Relaxed structures: ScFe6Ge4

In ScFe6Ge4, one Ge atom in 16 (10-fold site) was replaced by Al, Si or Sb. All runs used one cell of 44 atoms, in which the atoms and the lattice relaxed.

Al substituting for Ge (10-fold site) in ScFe6Ge4 (R-3m), 1 in 16, spin-polarized, not the ground state, relaxed in r2SCAN:
{"group": "R3m", "cell": {"a": 10.176, "c": 20.17}, "sites": [["Al", "3a", 0, 0, 0.132], ["Fe", "9b", 0.0814, 0.1629, 0.5625], ["Fe", "9b", 0.0851, 0.1702, 0.7702], ["Fe", "9b", 0.1628, 0.0814, 0.4374], ["Fe", "9b", 0.1704, 0.0852, 0.2312], ["Fe", "18c", 0.0038, 0.252, 0.8962], ["Fe", "18c", 0.0856, 0.415, 0.7701], ["Ge", "3a", 0, 0, 0.3335], ["Ge", "3a", 0, 0, 0.6667], ["Ge", "3a", 0, 0, 0.8693], ["Ge", "9b", 0.0011, 0.5006, 0.6673], ["Ge", "9b", 0.004, 0.502, 0.8691], ["Ge", "9b", 0.1667, 0.3334, 0.6665], ["Ge", "9b", 0.1668, 0.3336, 0.4635], ["Sc", "3a", 0, 0, 0.9984], ["Sc", "9b", 0.1669, 0.3339, 0.333]]}

Al substituting for Ge (10-fold site) in ScFe6Ge4 (R-3m), 1 in 16, spin-polarized, not the ground state, relaxed in PBEsol:
{"group": "R3m", "cell": {"a": 9.913, "c": 19.608}, "sites": [["Al", "3a", 0, 0, 0.134], ["Fe", "9b", 0.0812, 0.1625, 0.5634], ["Fe", "9b", 0.0852, 0.1703, 0.7685], ["Fe", "9b", 0.1626, 0.0813, 0.4367], ["Fe", "9b", 0.1709, 0.0855, 0.2332], ["Fe", "18c", 0.0041, 0.252, 0.8975], ["Fe", "18c", 0.0854, 0.414, 0.7686], ["Ge", "3a", 0, 0, 0.3332], ["Ge", "3a", 0, 0, 0.6673], ["Ge", "3a", 0, 0, 0.8671], ["Ge", "9b", 0.0001, 0.5, 0.3317], ["Ge", "9b", 0.0007, 0.5004, 0.6687], ["Ge", "9b", 0.0055, 0.5027, 0.8671], ["Ge", "9b", 0.1671, 0.3342, 0.4653], ["Sc", "3a", 0, 0, 0.9989], ["Sc", "9b", 0.0001, 0.5, 0.9997]]}

Si substituting for Ge (10-fold site) in ScFe6Ge4 (R-3m), 1 in 16, spin-polarized, not the ground state, relaxed in r2SCAN:
{"group": "R3m", "cell": {"a": 10.163, "c": 20.129}, "sites": [["Fe", "9b", 0.0815, 0.1629, 0.563], ["Fe", "9b", 0.0855, 0.171, 0.7708], ["Fe", "9b", 0.1631, 0.0816, 0.4368], ["Fe", "9b", 0.1693, 0.0846, 0.2281], ["Fe", "18c", 0.0037, 0.252, 0.8963], ["Fe", "18c", 0.0881, 0.418, 0.7706], ["Ge", "3a", 0, 0, 0.3326], ["Ge", "3a", 0, 0, 0.6673], ["Ge", "3a", 0, 0, 0.8703], ["Ge", "9b", 0.0001, 0.5, 0.1303], ["Ge", "9b", 0.0002, 0.5001, 0.3332], ["Ge", "9b", 0.1668, 0.3336, 0.2029], ["Ge", "9b", 0.167, 0.3341, 0], ["Sc", "3a", 0, 0, 0.0013], ["Sc", "9b", 0.1667, 0.3334, 0.3333], ["Si", "3a", 0, 0, 0.1313]]}

Si substituting for Ge (10-fold site) in ScFe6Ge4 (R-3m), 1 in 16, spin-polarized, not the ground state, relaxed in PBEsol:
{"group": "R3m", "cell": {"a": 9.899, "c": 19.539}, "sites": [["Fe", "9b", 0.0813, 0.1626, 0.5642], ["Fe", "9b", 0.0857, 0.1713, 0.7695], ["Fe", "9b", 0.1629, 0.0814, 0.4353], ["Fe", "9b", 0.1698, 0.0849, 0.2293], ["Fe", "18c", 0.0042, 0.2524, 0.8977], ["Fe", "18c", 0.089, 0.4184, 0.7694], ["Ge", "3a", 0, 0, 0.3312], ["Ge", "3a", 0, 0, 0.6683], ["Ge", "3a", 0, 0, 0.8684], ["Ge", "9b", 0.0002, 0.5001, 0.3321], ["Ge", "9b", 0.1667, 0.3334, 0.4656], ["Ge", "9b", 0.1669, 0.3338, 0.2009], ["Ge", "9b", 0.167, 0.3341, 0.0011], ["Sc", "3a", 0, 0, 0.0015], ["Sc", "9b", 0.0001, 0.5, 0], ["Si", "3a", 0, 0, 0.1339]]}

Sb substituting for Ge (10-fold site) in ScFe6Ge4 (R-3m), 1 in 16, spin-polarized, not the ground state, relaxed in r2SCAN:
{"group": "R3m", "cell": {"a": 10.213, "c": 20.301}, "sites": [["Fe", "9b", 0.0815, 0.1631, 0.5627], ["Fe", "9b", 0.0845, 0.1689, 0.7688], ["Fe", "9b", 0.1629, 0.0814, 0.438], ["Fe", "9b", 0.1718, 0.0859, 0.2348], ["Fe", "18c", 0.0039, 0.2518, 0.8959], ["Fe", "18c", 0.0797, 0.4089, 0.7695], ["Ge", "3a", 0, 0, 0.3356], ["Ge", "3a", 0, 0, 0.6658], ["Ge", "3a", 0, 0, 0.867], ["Ge", "9b", 0.0002, 0.5001, 0.3324], ["Ge", "9b", 0.0007, 0.5003, 0.8698], ["Ge", "9b", 0.002, 0.501, 0.6675], ["Ge", "9b", 0.1668, 0.3336, 0.4638], ["Sb", "3a", 0, 0, 0.1304], ["Sc", "3a", 0, 0, 0.9949], ["Sc", "9b", 0.0005, 0.5003, 0.0001]]}

Sb substituting for Ge (10-fold site) in ScFe6Ge4 (R-3m), 1 in 16, spin-polarized, not the ground state, relaxed in PBEsol:
{"group": "R3m", "cell": {"a": 9.937, "c": 19.734}, "sites": [["Fe", "9b", 0.0814, 0.1628, 0.5641], ["Fe", "9b", 0.0848, 0.1696, 0.7679], ["Fe", "9b", 0.162, 0.081, 0.4376], ["Fe", "9b", 0.1727, 0.0863, 0.2369], ["Fe", "18c", 0.0037, 0.2509, 0.8971], ["Fe", "18c", 0.0779, 0.4078, 0.7671], ["Ge", "3a", 0, 0, 0.3348], ["Ge", "3a", 0, 0, 0.6671], ["Ge", "3a", 0, 0, 0.8654], ["Ge", "9b", 0.0017, 0.5009, 0.6686], ["Ge", "9b", 0.0037, 0.5019, 0.8677], ["Ge", "9b", 0.1667, 0.3334, 0.6647], ["Ge", "9b", 0.1667, 0.3335, 0.4656], ["Sb", "3a", 0, 0, 0.1326], ["Sc", "3a", 0, 0, 0.9954], ["Sc", "9b", 0.1667, 0.3334, 0.3332]]}
